Relaxed point defects in LaMoN3 (C2/c)

Each is one defect in a periodic cell, named by the atoms that it adds and removes. Nearby atoms may have rearranged, and its site needn't be the most stable one. Unless it was free, the lattice is the bulk crystal's, which may come from another functional.

One N vacancy (La12Mo12N35, net moment 1 μB), relaxed in r2SCAN:
59
Lattice="0 -10.0987 0 -8.8843 0 -5.9896 16.1958 15.148 -0.0102" pbc="T T T"
N -7.223 -5.301 -5.964
N -1.809 -0.21 -5.984
N 0.269 5.28 -5.932
N -2.352 2.448 -5.107
N 3.085 7.488 -5.076
N 8.467 12.511 -5.141
N -2.595 -4.025 -5.024
N 2.848 1.139 -5.045
N 8.335 6.362 -5.036
Mo -6.204 -9.244 -4.564
La -4.066 -6.044 -4.519
Mo -0.85 -4.177 -4.484
La -3.936 -1.888 -4.492
La 1.391 -0.934 -4.491
Mo -1.719 0.929 -4.456
Mo 4.581 0.93 -4.522
La 1.428 3.213 -4.499
La 6.905 4.147 -4.493
La 6.763 8.276 -4.473
Mo 9.079 11 -4.465
Mo 3.703 5.955 -4.44
N -5.391 -3.94 -3.899
N -0.266 -2.624 -3.86
N 0 1.157 -3.9
N 5.238 2.457 -3.904
N 5.428 6.173 -3.907
N 4.754 -0.198 -2.998
N -2.811 0.231 -2.99
N 2.591 5.279 -2.989
N 7.967 10.328 -3.003
N -0.628 -5.292 -2.949
N 10.164 4.99 -2.905
N 1.907 -1.129 -2.089
N 2.128 2.622 -2.147
N 7.336 3.936 -2.09
N 7.499 7.682 -2.11
N 12.686 8.924 -2.137
N 12.946 12.722 -2.121
Mo -1.788 -5.982 -1.537
La 0.481 -3.19 -1.501
Mo 3.646 -0.922 -1.538
La 0.515 0.952 -1.485
La 5.91 1.855 -1.53
Mo 2.734 4.133 -1.474
Mo 9.061 4.185 -1.518
La 5.9 5.958 -1.478
Mo 8.146 9.192 -1.478
La 11.317 11.038 -1.484
Mo 13.549 14.251 -1.473
La 11.344 6.878 -1.405
N 9.881 8.943 -0.954
N -1.184 -7.496 -0.863
N 4.271 -2.435 -0.866
N -0.923 -1.105 -0.916
N 9.714 2.661 -0.894
N 4.46 3.904 -0.933
N 3.784 0.217 -0.015
N 12.44 4.862 -0.01
N 14.514 10.305 -0.023
